Relaxed structures from a DFT study of these cases:
- an O vacancy near the interface of monoclinic HfO2(001) on amorphous SiO2
- an O vacancy with added N near the interface of monoclinic HfO2(001) on amorphous SiO2

They can include metastable forms and reference structures, such as a clean host or a free molecule. Learned potentials proposed many of the starting structures, and made any amorphous part.

A periodic cell (Hf50NO177Si39, net moment 1 μB), relaxed in HSE06:
267
Lattice="11.4649 0 0 0.1224 11.5557 0 0 0 26.6217" pbc="T T T"
O 10.5 1.832 0.107
O 0.528 4.082 0.053
O 2.88 8.647 0.092
O 7.943 8.838 0.103
O 3.456 11.328 0.093
O 1.183 6.738 0.213
O 6.162 4.155 0.311
O 2.785 2.302 0.515
O 9.636 5.299 0.521
O 0.591 9.311 0.514
O 7.457 0.261 0.622
Hf 5.691 11.409 0.682
O 5.457 7.023 0.756
Hf 3.549 6.787 0.949
Hf 10.001 9.018 0.973
Hf 0.787 2.235 1.222
Hf 7.763 4.49 1.251
Hf 9.126 0.792 1.408
Hf 4.731 3.197 1.393
Hf 0.132 5.589 1.585
Hf 2.411 10.103 1.553
Hf 6.825 7.994 1.675
O 1.2 0.319 1.779
O 8.316 2.688 1.816
O 3.622 4.907 1.76
O 5.859 9.735 1.888
O 10.632 7.355 2.003
O 5.475 1.453 2.364
O 10.132 10.694 2.399
O 0.913 3.779 2.542
O 7.748 6.171 2.462
O 3.289 8.36 2.567
O 10.826 1.748 2.737
O 8.62 8.671 2.717
O 6.308 4.021 2.828
O 1.68 6.273 2.821
O 3.863 10.966 2.782
O 3.55 2.858 3.228
O 10.329 5.119 3.226
O 8.149 0.561 3.285
O 1.255 9.742 3.271
O 5.893 7.584 3.489
Hf 0.221 0.005 3.653
Hf 7.152 2.294 3.689
Hf 2.626 4.622 3.695
Hf 9.499 6.972 3.708
Hf 4.843 9.352 3.745
Hf 3.977 1.057 4.031
Hf 1.775 7.935 4.13
Hf 8.672 10.303 4.098
Hf 10.864 3.356 4.155
Hf 6.322 5.693 4.176
O 1.943 0.794 4.409
O 8.861 3.044 4.506
O 4.328 5.392 4.48
O 6.661 10.032 4.458
O 11.232 7.564 4.562
O 5.869 1.321 5.036
O 10.551 10.559 5.044
O 1.313 3.642 5.1
O 8.223 5.936 5.115
O 3.651 8.255 5.157
O 11.161 1.472 5.333
O 4.386 10.725 5.347
O 6.613 3.783 5.388
O 2.075 6.081 5.411
O 8.961 8.389 5.368
O 3.604 2.049 5.902
O 1.372 8.973 5.918
O 8.288 11.3 5.924
O 10.505 4.387 5.953
O 5.964 6.598 6.048
Hf 1.602 1.743 6.282
Hf 8.49 4.06 6.345
Hf 10.861 8.625 6.338
Hf 6.291 10.965 6.293
Hf 3.937 6.361 6.374
Hf 9.911 0.424 6.709
Hf 5.326 2.756 6.718
Hf 3.116 9.658 6.742
Hf 0.78 5.069 6.785
Hf 7.707 7.352 6.788
O 2.144 11.447 7.035
O 8.972 2.237 7.125
O 4.376 4.537 7.141
O 6.725 9.128 7.102
O 11.323 6.86 7.229
O 10.887 10.283 7.639
O 6.216 1.052 7.659
O 1.66 3.358 7.71
O 8.577 5.659 7.764
O 4.011 7.961 7.764
O 0.113 1.294 7.942
O 4.796 10.521 7.93
O 7.031 3.627 7.996
O 2.459 5.918 8.036
O 9.362 8.196 8.027
O 8.84 0.087 8.519
O 4.292 2.436 8.539
O 2.023 9.305 8.505
O 11.162 4.71 8.607
O 6.676 7.04 8.678
Hf 7.923 1.877 8.902
Hf 5.678 8.811 8.94
Hf 1.1 11.116 8.866
Hf 3.334 4.211 8.971
Hf 10.238 6.514 9.062
Hf 4.719 0.599 9.283
Hf 0.166 2.9 9.367
Hf 7.109 5.212 9.435
Hf 2.502 7.555 9.449
Hf 9.388 9.832 9.353
O 2.723 0.262 9.653
O 7.401 9.546 9.729
O 9.645 2.464 9.847
O 5.103 4.897 9.862
O 0.539 7.093 9.914
O 11.276 10.109 10.186
O 6.602 0.849 10.26
O 2.028 3.185 10.302
O 8.964 5.405 10.391
O 4.436 7.744 10.388
O 0.484 0.985 10.537
O 7.35 3.298 10.541
O 5.149 10.235 10.515
O 2.843 5.605 10.635
O 9.702 7.919 10.724
O 4.328 1.622 11.065
O 2.121 8.821 11.107
O 8.99 10.95 11.136
O 11.259 3.897 11.236
Hf 2.337 1.219 11.507
O 6.718 6.123 11.517
Hf 9.228 3.628 11.587
Hf 4.715 5.926 11.627
Hf 7.078 10.467 11.605
Hf 0.124 8.228 11.702
Hf 6.138 2.209 11.799
Hf 10.797 11.484 11.821
Hf 3.857 9.471 11.894
Hf 1.557 4.597 12.028
O 3 11.138 12.333
Hf 8.415 7.031 12.377
O 7.529 8.763 12.371
O 5.004 3.864 12.487
O 1.468 6.86 12.577
O 11.041 9.797 12.722
N 9.659 1.644 12.769
O 2.541 2.892 12.839
O 7.229 0.689 12.885
O 4.007 7.713 12.996
O 7.576 3.085 13.073
O 9.345 4.929 13.095
O 5.459 10.531 13.084
O 0.663 0.665 13.175
O 10.485 7.05 13.166
O 3.295 5.391 13.279
Si 3.992 3.117 13.541
O 4.783 1.612 13.597
Si 2.723 6.883 13.592
Si 8.219 1.736 13.715
O 0.471 4.762 13.651
Si 10.587 5.567 13.936
Si 5.028 0.068 14.237
O 1.602 9.841 14.288
O 8.068 6.924 14.357
Si 0.81 11.29 14.489
O 3.87 3.504 15.06
O 2.307 7.418 15.064
O 10.775 11.012 15.083
O 3.91 11.078 15.069
O 8.163 1.725 15.333
O 6.128 0.266 15.393
O 10.412 5.37 15.536
Si 1.619 8.808 15.546
O 8.972 9.085 15.565
O 1.498 0.417 15.736
Si 8.22 7.646 15.77
O 11.544 8.647 15.978
Si 10.35 9.758 16.028
Si 6.849 1.399 16.276
Si 2.894 11.138 16.305
O 6.763 7.86 16.414
O 5.949 2.741 16.479
Si 4.56 3.59 16.502
O 2.465 9.607 16.686
O 4.737 5.166 16.772
O 9.008 6.857 16.976
Si 10.243 5.828 17.073
O 3.479 2.989 17.528
O 10.212 10.302 17.525
O 3.412 0.34 17.565
O 0.13 6.557 17.578
O 7.166 0.782 17.73
O 4.566 7.713 17.655
Si 6.077 8.313 17.785
Si 4.181 6.159 17.929
O 6.308 9.898 17.884
O 2.603 6.011 18.127
O 10.012 4.658 18.214
Si 3.058 1.697 18.382
O 1.486 1.689 18.713
Si 7.01 11.077 18.737
Si 1.182 6.369 18.779
Si 10.043 10.581 19.09
O 6.648 7.685 19.179
O 4.96 5.663 19.253
O 8.448 10.691 19.39
O 10.718 0.374 19.456
O 1.306 7.719 19.635
O 3.969 1.734 19.697
Si 10.703 4.372 19.685
O 0.644 5.175 19.723
Si 0.367 1.46 19.863
O 10.73 9.388 19.947
O 5.925 11.373 19.892
O 11.009 2.83 20.001
Si 6.129 6.428 20.05
O 7.364 5.442 20.316
Si 0.713 8.918 20.509
O 1.804 10.125 20.465
Si 4.803 0.79 20.696
O 9.781 4.864 20.921
O 1.161 0.995 21.217
O 5.823 1.719 21.518
Si 8.315 5.012 21.546
O 5.456 6.826 21.478
O 3.659 0 21.563
Si 2.181 11.236 21.596
O 5.223 4.201 21.993
O 7.744 3.593 22.145
O 0.547 8.471 22.06
Si 6.243 3.004 22.376
Si 5.03 5.707 22.566
O 8.284 6.194 22.677
O 1.707 10.602 23.031
O 3.538 5.83 23.107
Si 0.742 9.325 23.416
O 6.061 2.477 23.904
O 5.998 5.849 23.852
Si 7.394 6.614 23.981
O 10.771 9.803 23.955
O 7.121 8.177 24.246
O 10.142 0.693 24.333
O 11.236 2.979 24.42
O 1.71 4.668 24.363
O 8.281 10.417 24.496
O 3.534 1.434 24.591
Si 3.216 5.173 24.561
O 1.335 8.403 24.601
O 10.714 5.496 24.758
Si 9.808 10.763 24.803
Si 4.809 2.433 24.903
O 4.144 3.891 24.93
Si 0.332 4.353 25.066
Si 11.099 1.607 25.21
O 8.152 6.033 25.292
Si 7.277 9.416 25.293
O 1.136 1.078 25.679
O 3.444 6.216 25.712
O 5.948 10.2 25.717
Si 9.688 6.212 25.773
Si 2.771 1.099 25.984
O 10.148 7.715 26.011
Si 1.382 8.217 26.198
O 5.212 1.832 26.373
O 9.973 10.761 26.419

A periodic cell (Hf50NO177Si39, net moment 1 μB), relaxed in HSE06:
267
Lattice="11.4649 0 0 0.1224 11.5557 0 0 0 26.6217" pbc="T T T"
O 0.532 4.109 0.029
O 10.487 1.869 0.084
O 2.881 8.67 0.069
O 7.945 8.873 0.098
O 3.445 11.347 0.073
O 1.195 6.755 0.201
O 6.142 4.175 0.286
O 2.775 2.322 0.494
O 9.639 5.312 0.519
O 0.589 9.328 0.495
O 7.448 0.289 0.604
O 5.473 7.045 0.723
Hf 5.681 11.434 0.664
Hf 3.564 6.81 0.905
Hf 9.999 9.041 0.959
Hf 0.777 2.259 1.197
Hf 7.745 4.516 1.223
Hf 9.119 0.818 1.385
Hf 4.715 3.22 1.366
Hf 2.406 10.124 1.532
Hf 0.13 5.612 1.567
O 3.612 4.939 1.734
Hf 6.827 8.019 1.662
O 1.19 0.339 1.753
O 8.302 2.715 1.789
O 5.854 9.755 1.868
O 10.628 7.38 1.986
O 5.465 1.479 2.338
O 7.745 6.192 2.445
O 10.124 10.717 2.379
O 0.906 3.801 2.52
O 3.285 8.379 2.543
O 10.816 1.773 2.712
O 8.618 8.692 2.712
O 6.299 4.049 2.804
O 1.663 6.294 2.817
O 3.859 10.99 2.756
O 3.541 2.884 3.202
O 10.334 5.151 3.218
O 8.144 0.587 3.266
O 1.254 9.768 3.253
O 5.884 7.604 3.468
Hf 0.214 0.028 3.626
Hf 7.144 2.322 3.664
Hf 2.619 4.649 3.673
Hf 9.5 6.997 3.697
Hf 4.837 9.375 3.722
Hf 3.971 1.083 4.002
Hf 10.857 3.382 4.13
Hf 1.772 7.958 4.11
Hf 8.666 10.33 4.082
Hf 6.321 5.715 4.155
O 1.936 0.823 4.38
O 6.655 10.054 4.437
O 8.853 3.077 4.474
O 4.325 5.411 4.463
O 11.227 7.605 4.541
O 5.858 1.345 5.004
O 10.544 10.594 5.019
O 1.308 3.669 5.077
O 8.22 5.963 5.096
O 3.648 8.28 5.138
O 11.156 1.506 5.305
O 4.378 10.754 5.32
O 6.606 3.806 5.368
O 2.07 6.104 5.396
O 8.963 8.411 5.381
O 3.593 2.078 5.874
O 10.5 4.395 5.938
O 1.367 8.988 5.906
O 8.279 11.322 5.907
O 5.966 6.615 6.033
Hf 1.596 1.77 6.253
Hf 8.484 4.089 6.323
Hf 3.938 6.374 6.349
Hf 10.863 8.639 6.333
Hf 6.28 10.985 6.273
Hf 9.902 0.472 6.666
Hf 5.313 2.777 6.691
Hf 3.117 9.687 6.717
Hf 0.771 5.09 6.762
Hf 7.707 7.366 6.785
O 2.124 11.469 6.999
O 8.949 2.273 7.093
O 4.374 4.561 7.135
O 6.718 9.139 7.074
O 11.274 6.854 7.183
O 6.203 1.084 7.618
O 10.862 10.321 7.611
O 1.646 3.375 7.692
O 8.57 5.671 7.749
O 4.01 7.975 7.742
O 0.099 1.317 7.914
O 4.794 10.542 7.903
O 6.998 3.658 7.988
O 2.457 5.927 8.008
O 9.364 8.206 8.087
O 8.839 0.157 8.481
O 4.277 2.461 8.517
O 2.033 9.338 8.476
O 11.166 4.73 8.609
O 6.662 7.046 8.675
Hf 1.097 11.138 8.832
Hf 7.89 1.932 8.894
Hf 5.683 8.833 8.924
Hf 3.309 4.216 8.958
Hf 10.227 6.505 9.067
Hf 4.728 0.633 9.268
Hf 0.152 2.899 9.348
Hf 9.353 9.942 9.281
Hf 7.042 5.206 9.427
Hf 2.541 7.565 9.382
O 2.711 0.304 9.6
O 7.407 9.58 9.652
O 9.62 2.539 9.814
O 0.547 7.187 9.774
O 5.046 4.905 9.89
O 6.607 0.884 10.186
O 11.271 10.082 10.157
O 2.012 3.181 10.289
O 8.883 5.408 10.369
O 4.454 7.746 10.382
O 0.446 0.966 10.515
O 5.154 10.258 10.482
O 7.339 3.312 10.555
O 2.769 5.636 10.646
O 9.788 7.717 10.938
O 2.163 8.81 11.036
O 4.353 1.599 11.073
O 8.991 10.928 11.082
O 11.24 3.875 11.226
Hf 2.342 1.186 11.473
Hf 0.221 8.378 11.517
Hf 9.21 3.68 11.552
O 6.646 6.107 11.581
Hf 7.049 10.521 11.578
Hf 4.622 5.906 11.671
Hf 10.754 11.493 11.85
Hf 6.192 2.17 11.881
Hf 3.91 9.45 11.888
Hf 1.524 4.519 12.037
Hf 8.321 7.013 12.327
O 7.466 8.742 12.273
O 2.962 11.078 12.26
O 4.98 3.868 12.579
N 9.544 1.588 12.701
O 1.158 6.93 12.68
O 10.974 9.75 12.703
O 7.011 0.632 12.752
O 2.548 2.833 12.795
O 9.639 5.236 12.992
O 3.839 7.676 12.957
O 0.672 0.668 13.141
O 7.704 3.208 13.114
O 5.411 10.384 13.097
O 3.119 5.419 13.244
O 4.769 1.565 13.622
Si 3.969 3.031 13.559
Si 2.524 6.899 13.58
O 0.585 4.526 13.75
Si 8.712 2.302 14.054
Si 5.101 0.008 14.202
Si 10.552 4.66 14.263
O 8.384 7.112 14.326
O 1.57 9.87 14.287
Si 0.841 11.347 14.489
O 9.932 3.209 14.593
O 3.942 11.067 15.031
O 3.738 3.452 15.058
O 2.215 7.434 15.074
O 10.796 11.11 15.066
O 6.174 0.153 15.383
O 8.098 1.755 15.436
Si 1.585 8.85 15.558
O 1.558 0.456 15.717
O 10.592 5.387 15.688
O 8.966 9.26 15.726
Si 8.361 7.747 15.792
O 11.516 8.755 16.036
Si 10.377 9.922 16.093
Si 6.787 1.334 16.278
Si 2.946 11.145 16.273
O 6.856 7.805 16.372
O 5.811 2.631 16.453
Si 4.459 3.525 16.489
O 4.695 5.1 16.73
O 2.486 9.626 16.669
O 9.144 6.95 16.992
Si 10.359 5.911 17.181
O 3.466 0.333 17.54
O 3.389 2.979 17.56
O 4.652 7.646 17.619
O 10.336 10.562 17.559
O 0.239 6.653 17.677
Si 6.159 8.253 17.747
O 7.101 0.753 17.753
Si 4.251 6.102 17.921
O 6.354 9.838 17.882
O 2.688 5.999 18.231
O 10.087 4.782 18.349
Si 3.062 1.647 18.398
Si 7.016 11.033 18.745
O 1.502 1.558 18.771
Si 1.289 6.439 18.874
O 6.745 7.626 19.137
Si 10.082 10.662 19.137
O 5.103 5.578 19.188
O 8.474 10.677 19.383
O 10.681 0.441 19.679
O 4.011 1.694 19.687
O 1.461 7.812 19.682
Si 10.796 4.454 19.796
O 0.714 5.294 19.857
O 10.802 9.415 19.888
O 5.937 11.297 19.92
Si 0.408 1.487 19.963
O 11.145 2.911 20.04
Si 6.222 6.38 20.018
O 7.465 5.425 20.345
Si 0.777 8.995 20.509
O 1.834 10.23 20.5
Si 4.854 0.772 20.701
O 9.866 4.868 21.054
O 1.222 1.076 21.325
O 5.492 6.794 21.417
O 5.905 1.719 21.472
O 3.715 0.039 21.626
Si 8.374 5.013 21.611
Si 2.233 11.301 21.662
O 5.255 4.189 21.968
O 0.563 8.543 22.052
O 7.78 3.599 22.2
Si 6.277 2.996 22.363
Si 5.05 5.699 22.522
O 8.306 6.21 22.723
O 3.553 5.827 23.053
O 1.752 10.634 23.08
Si 0.761 9.365 23.422
O 5.992 5.862 23.828
O 6.044 2.46 23.882
Si 7.382 6.626 24
O 10.791 9.845 23.961
O 10.122 0.729 24.318
O 1.698 4.728 24.335
O 7.109 8.189 24.256
O 11.249 3.006 24.393
Si 3.219 5.198 24.516
O 8.285 10.428 24.479
O 3.511 1.448 24.569
O 1.331 8.407 24.588
O 10.688 5.509 24.746
Si 9.806 10.794 24.792
Si 4.79 2.443 24.874
O 4.127 3.904 24.891
Si 0.33 4.384 25.043
Si 11.089 1.639 25.189
O 8.123 6.046 25.326
Si 7.275 9.44 25.285
O 1.12 1.098 25.666
O 3.462 6.243 25.666
O 5.946 10.226 25.701
Si 9.674 6.226 25.772
Si 2.756 1.116 25.965
O 10.137 7.73 26.001
Si 1.383 8.234 26.183
O 5.192 1.85 26.348
O 9.969 10.794 26.409

A periodic cell (Hf50NO177Si39, charge -1), relaxed in HSE06:
267
Lattice="11.4649 0 0 0.1224 11.5557 0 0 0 26.6217" pbc="T T T"
O 10.505 1.833 0.113
O 0.53 4.086 0.059
O 2.877 8.651 0.095
O 7.941 8.835 0.106
O 3.461 11.331 0.095
O 1.178 6.742 0.21
O 6.171 4.162 0.316
O 2.785 2.306 0.516
O 9.635 5.304 0.519
O 0.589 9.315 0.517
O 7.461 0.26 0.627
Hf 5.692 11.412 0.697
O 5.447 7.029 0.766
Hf 3.539 6.79 0.967
Hf 9.999 9.021 0.982
Hf 0.789 2.238 1.233
Hf 7.767 4.491 1.264
Hf 9.127 0.794 1.42
Hf 4.739 3.202 1.404
Hf 0.133 5.593 1.594
Hf 2.412 10.107 1.562
Hf 6.822 7.994 1.686
O 1.203 0.323 1.781
O 8.32 2.688 1.818
O 3.625 4.906 1.76
O 5.862 9.737 1.891
O 10.629 7.357 2.003
O 5.477 1.451 2.363
O 10.133 10.694 2.398
O 0.914 3.783 2.547
O 7.748 6.173 2.467
O 3.291 8.364 2.569
O 10.828 1.75 2.741
O 8.62 8.673 2.72
O 6.31 4.02 2.833
O 1.69 6.277 2.814
O 3.866 10.969 2.783
O 3.555 2.861 3.231
O 10.333 5.124 3.228
O 8.153 0.565 3.293
O 1.257 9.747 3.272
O 5.894 7.588 3.496
Hf 0.221 0.01 3.665
Hf 7.155 2.298 3.706
Hf 2.627 4.625 3.706
Hf 9.498 6.978 3.721
Hf 4.844 9.358 3.758
Hf 3.978 1.06 4.044
Hf 1.777 7.939 4.142
Hf 8.67 10.303 4.113
Hf 10.866 3.359 4.17
Hf 6.322 5.694 4.191
O 1.944 0.798 4.41
O 8.862 3.053 4.504
O 4.328 5.395 4.48
O 6.66 10.039 4.459
O 11.234 7.568 4.559
O 5.872 1.325 5.038
O 10.552 10.567 5.043
O 1.317 3.649 5.1
O 8.226 5.94 5.118
O 3.653 8.262 5.16
O 11.164 1.478 5.335
O 4.387 10.733 5.349
O 6.615 3.786 5.394
O 2.078 6.089 5.409
O 8.963 8.392 5.37
O 3.606 2.052 5.904
O 1.371 8.98 5.915
O 8.287 11.29 5.935
O 10.506 4.385 5.96
O 5.964 6.593 6.052
Hf 1.601 1.745 6.297
Hf 6.288 10.963 6.311
Hf 8.488 4.061 6.364
Hf 3.936 6.363 6.388
Hf 10.86 8.628 6.351
Hf 9.91 0.429 6.725
Hf 5.329 2.755 6.736
Hf 0.78 5.081 6.8
Hf 7.709 7.348 6.809
Hf 3.114 9.664 6.758
O 2.147 11.453 7.038
O 8.957 2.233 7.112
O 4.376 4.538 7.142
O 6.713 9.119 7.094
O 11.328 6.871 7.226
O 10.888 10.283 7.638
O 6.212 1.048 7.66
O 1.658 3.361 7.708
O 8.581 5.652 7.767
O 4.007 7.961 7.765
O 0.114 1.296 7.94
O 4.792 10.52 7.934
O 7.029 3.624 8.01
O 2.46 5.92 8.036
O 9.36 8.194 8.029
O 8.856 0.101 8.53
O 4.286 2.433 8.539
O 2.017 9.308 8.503
O 11.177 4.735 8.611
O 6.675 7.032 8.682
Hf 7.925 1.884 8.924
Hf 1.088 11.12 8.886
Hf 3.337 4.213 8.984
Hf 5.677 8.806 8.95
Hf 10.233 6.525 9.091
Hf 4.712 0.6 9.305
Hf 0.172 2.917 9.374
Hf 9.395 9.834 9.377
Hf 7.126 5.209 9.476
Hf 2.488 7.563 9.469
O 2.71 0.258 9.666
O 7.395 9.554 9.704
O 9.654 2.506 9.804
O 5.098 4.883 9.873
O 0.533 7.119 9.929
O 11.282 10.127 10.192
O 6.599 0.853 10.255
O 2.044 3.188 10.304
O 8.952 5.487 10.408
O 4.433 7.741 10.393
O 0.467 1.016 10.539
O 5.151 10.234 10.514
O 7.377 3.288 10.566
O 2.832 5.615 10.635
O 9.71 7.969 10.725
O 4.322 1.617 11.075
O 2.127 8.842 11.105
O 8.979 10.918 11.135
O 11.272 3.904 11.228
Hf 2.323 1.202 11.534
O 6.695 6.104 11.517
Hf 4.703 5.911 11.639
Hf 7.077 10.455 11.609
Hf 9.265 3.492 11.681
Hf 0.117 8.309 11.72
Hf 6.145 2.206 11.819
Hf 10.612 0.065 11.856
Hf 3.877 9.457 11.903
Hf 1.55 4.6 12.029
Hf 8.428 6.999 12.331
O 7.506 8.724 12.328
O 3.048 11.131 12.335
O 4.977 3.85 12.489
O 1.457 6.902 12.582
N 9.638 1.711 12.725
O 11.021 9.883 12.724
O 2.521 2.888 12.85
O 7.16 0.658 12.902
O 4.01 7.698 13.007
O 0.744 0.638 13.146
O 7.507 3.075 13.132
O 9.325 4.953 13.069
O 5.461 10.472 13.1
O 10.477 7.077 13.158
O 3.27 5.391 13.276
Si 3.978 3.087 13.541
O 4.744 1.58 13.61
O 0.458 4.788 13.641
Si 2.71 6.884 13.591
Si 8.249 1.71 13.65
Si 10.566 5.585 13.912
Si 5.034 0.036 14.23
O 8.068 6.927 14.335
O 1.61 9.792 14.268
Si 0.83 11.254 14.446
O 3.879 3.511 15.054
O 2.311 7.389 15.082
O 3.926 11.012 15.071
O 10.802 11.007 15.079
O 8.178 1.661 15.292
O 6.104 0.242 15.411
O 10.402 5.381 15.52
Si 1.614 8.78 15.541
O 8.967 9.095 15.552
O 1.517 0.383 15.702
Si 8.219 7.65 15.74
O 11.533 8.627 15.962
Si 10.355 9.755 16.005
Si 6.874 1.381 16.236
Si 2.898 11.104 16.289
O 6.764 7.862 16.399
O 5.976 2.731 16.459
Si 4.587 3.572 16.485
O 2.447 9.583 16.688
O 4.755 5.148 16.783
O 9.004 6.871 16.963
Si 10.235 5.836 17.052
O 3.504 2.966 17.511
O 10.222 10.287 17.512
O 3.401 0.312 17.558
O 0.125 6.555 17.572
O 4.569 7.7 17.647
O 7.182 0.775 17.71
Si 6.079 8.306 17.77
Si 4.181 6.146 17.921
O 6.305 9.891 17.885
O 2.601 6.003 18.118
O 10.003 4.665 18.199
Si 3.062 1.679 18.357
O 1.489 1.694 18.692
Si 7.018 11.079 18.716
Si 1.179 6.362 18.767
Si 10.048 10.574 19.071
O 6.647 7.676 19.168
O 4.943 5.664 19.262
O 10.725 0.366 19.439
O 8.454 10.685 19.377
O 1.305 7.706 19.635
O 3.961 1.719 19.683
Si 10.695 4.369 19.664
O 0.638 5.168 19.712
Si 0.37 1.458 19.838
O 10.733 9.385 19.941
O 5.942 11.381 19.883
O 11.005 2.825 19.98
Si 6.121 6.428 20.044
O 7.353 5.437 20.311
Si 0.714 8.911 20.502
O 1.809 10.115 20.456
Si 4.806 0.786 20.68
O 9.773 4.854 20.907
O 1.167 0.992 21.194
O 5.811 1.726 21.512
Si 8.31 5.01 21.537
O 5.457 6.83 21.477
Si 2.185 11.234 21.579
O 3.787 11.547 21.551
O 5.216 4.206 21.996
O 7.737 3.594 22.141
O 0.549 8.472 22.057
Si 6.235 3.006 22.373
Si 5.03 5.714 22.568
O 8.285 6.197 22.664
O 1.708 10.607 23.017
O 3.541 5.841 23.116
Si 0.743 9.331 23.411
O 6.004 5.855 23.848
O 6.058 2.476 23.901
O 10.771 9.812 23.945
Si 7.401 6.621 23.974
O 7.124 8.182 24.244
O 10.142 0.698 24.338
O 11.242 2.982 24.427
O 1.715 4.669 24.368
O 8.282 10.418 24.498
O 3.534 1.441 24.596
Si 3.22 5.18 24.57
O 1.335 8.417 24.602
O 10.721 5.5 24.76
Si 9.81 10.765 24.805
Si 4.811 2.438 24.908
O 4.151 3.899 24.928
Si 0.337 4.356 25.074
Si 11.102 1.608 25.218
O 8.162 6.037 25.278
Si 7.277 9.419 25.299
O 1.139 1.073 25.675
O 3.444 6.221 25.721
O 5.95 10.205 25.721
Si 9.693 6.218 25.774
Si 2.772 1.101 25.989
O 10.149 7.723 26.008
Si 1.379 8.223 26.201
O 5.216 1.839 26.375
O 9.977 10.759 26.418
